Relaxed structures from a DFT study of S substituting for Co at the Σ11 (113)[1-10] symmetric tilt grain boundary in fluorite CoSi2

They can include metastable forms and reference structures, such as a clean host or a free molecule. Learned potentials proposed many of the starting structures, and made any amorphous part.

A bicrystal and its third vector (Co59SSi120), relaxed in r2SCAN:
180
Lattice="9.3966 6.233 0.0098 -5.638 6.233 0.0069 0.0046 0.031 24.2551" pbc="T T T"
Si -1.753 3.028 0.029
Si 1.754 2.996 0.041
Si 3.635 9.231 0.039
Si 0.128 9.261 0.044
Si -3.772 4.724 1.096
Si 3.746 4.721 1.105
Si 0.014 4.784 1.125
Si 1.893 11.018 1.141
Si -1.889 6.445 1.391
Si 5.63 6.444 1.384
Si 0.011 0.155 1.482
Si 1.89 6.386 1.497
Co -1.871 4.113 2.023
Co 5.647 4.11 2.032
Co 1.873 4.046 2.055
Co 3.751 10.279 2.053
Si 1.884 1.768 2.303
Si -0.002 8.032 2.295
Si 3.764 8 2.291
Si 7.519 8.034 2.294
Si -0.011 3.49 3.279
Si 3.771 3.489 3.275
Si 1.87 9.724 3.293
Si 5.648 9.722 3.274
Co 0 1.213 3.48
Co -1.872 7.442 3.465
Co 1.879 7.447 3.491
Co 5.642 7.441 3.455
Si -1.882 5.202 4.047
Si 3.76 11.43 4.047
Si 1.878 5.195 4.051
Si 5.642 5.201 4.055
Si 3.768 6.879 4.731
Si 7.512 6.891 4.748
Si -3.749 6.888 4.753
Si -0.003 6.889 4.755
Co -3.761 4.628 5.236
Co -0.002 4.634 5.247
Co 3.76 4.628 5.249
Co 1.885 10.867 5.263
Si -0.006 2.333 5.549
Si 5.643 8.558 5.549
Si -1.883 8.557 5.563
Si 1.878 8.565 5.556
Si 1.881 4.047 6.435
Si -1.885 4.058 6.427
Si 5.642 4.057 6.434
Si 3.763 10.293 6.439
Co 3.765 7.984 6.738
Co 1.871 1.759 6.759
Co -0.001 8 6.771
Co 7.516 7.997 6.767
Si -3.78 5.742 7.231
Si -0.009 5.738 7.234
Si 3.764 5.731 7.242
Si 7.539 5.743 7.244
Si 1.885 7.444 7.927
Si -0.001 1.194 7.957
Si -1.887 7.436 7.965
Si 5.637 7.429 7.97
Co -1.901 5.194 8.473
Co 1.878 5.166 8.5
Co 5.665 5.179 8.487
Co 3.757 11.405 8.529
Si -1.898 2.904 8.732
Si 1.874 2.892 8.747
Si 3.766 9.091 8.691
Si 0.011 9.125 8.754
Si -0.073 4.6 9.645
Si -3.69 4.615 9.689
Si 3.822 4.575 9.654
Si 1.82 10.835 9.685
Co -0.014 2.336 9.989
Co -1.882 8.536 10.003
Co 5.607 8.556 10.025
Co 1.92 8.528 10.062
Si 1.843 6.311 10.3
Si -0.003 0.075 10.515
Si -1.934 6.201 10.545
Si 5.687 6.171 10.551
Co 3.749 10.249 10.795
Si 1.872 1.685 10.958
Si 3.799 7.771 10.993
Si -0.012 7.899 10.972
Si 7.494 7.914 10.964
Co -0.237 5.701 12.045
Si 3.978 3.223 12.104
Si -0.186 3.258 12.09
S 1.903 5.036 12.085
Co 4.056 5.602 12.102
Co -3.855 5.681 12.073
Co 7.618 5.701 12.079
Si 2.019 9.535 12.165
Si 5.504 9.514 12.155
Si 1.867 1.631 13.212
Si -0.031 7.807 13.242
Si 7.535 7.828 13.23
Si 3.81 7.734 13.267
Si -1.942 6.141 13.586
Si 5.715 6.111 13.633
Si 3.77 12.416 13.631
Si 1.861 6.238 13.905
Co 0.003 2.289 14.171
Co 1.896 8.443 14.16
Co -1.892 8.48 14.189
Co 5.654 8.464 14.18
Si -3.758 4.527 14.42
Si 1.906 10.751 14.447
Si -0.065 4.535 14.524
Si 3.832 4.51 14.539
Si -1.887 2.836 15.429
Si 1.881 2.819 15.438
Si 0.015 9.051 15.442
Si 3.776 9.054 15.433
Co -1.918 5.122 15.648
Co 3.768 11.335 15.628
Co 1.885 5.089 15.694
Co 5.695 5.092 15.674
Si 0.01 1.128 16.174
Si -1.878 7.364 16.214
Si 5.656 7.35 16.209
Si 1.893 7.374 16.266
Si -3.772 5.659 16.921
Si -0.019 5.669 16.909
Si 3.79 5.653 16.939
Si 7.549 5.673 16.913
Co 1.88 1.681 17.416
Co 0.003 7.924 17.422
Co 3.777 7.918 17.416
Co 7.535 7.925 17.409
Si -1.886 3.991 17.717
Si 1.893 3.972 17.745
Si 5.652 3.983 17.74
Si 3.779 10.219 17.716
Si 0.007 2.26 18.592
Si -1.876 8.484 18.617
Si 1.89 8.495 18.613
Si 5.654 8.486 18.608
Co -3.753 4.549 18.938
Co 3.77 4.548 18.949
Co 0.005 4.564 18.899
Co 1.901 10.798 18.913
Si -3.754 6.809 19.42
Si 0.016 6.809 19.42
Si 3.767 6.808 19.413
Si 7.536 6.813 19.409
Si -1.868 5.121 20.123
Si 1.883 5.121 20.128
Si 5.659 5.12 20.13
Si 3.767 11.354 20.131
Co 0.01 1.135 20.665
Co -1.866 7.356 20.683
Co 1.89 7.368 20.68
Co 5.652 7.356 20.674
Si 0.002 3.448 20.842
Si 3.776 3.411 20.917
Si 5.654 9.645 20.915
Si 1.886 9.685 20.859
Si 1.959 1.688 21.846
Si 3.842 7.921 21.849
Si -0.07 7.943 21.877
Si 7.45 7.944 21.867
Co -1.843 4.023 22.178
Co 1.859 3.971 22.173
Co 5.677 4.024 22.186
Co 3.739 10.203 22.173
Si -5.603 6.25 22.645
Si 1.913 6.25 22.657
Si -1.88 6.392 22.786
Si 5.638 6.392 22.777
Co 0.008 2.29 22.935
Co 1.888 8.524 22.948
Si -3.755 4.59 23.119
Si 3.764 4.592 23.128
Si 0.01 4.758 23.117
Si 1.89 10.992 23.134
Co -3.824 6.89 24.188
Co 3.696 6.89 24.182
Co 0.07 6.952 24.239
Co 7.586 6.952 24.233
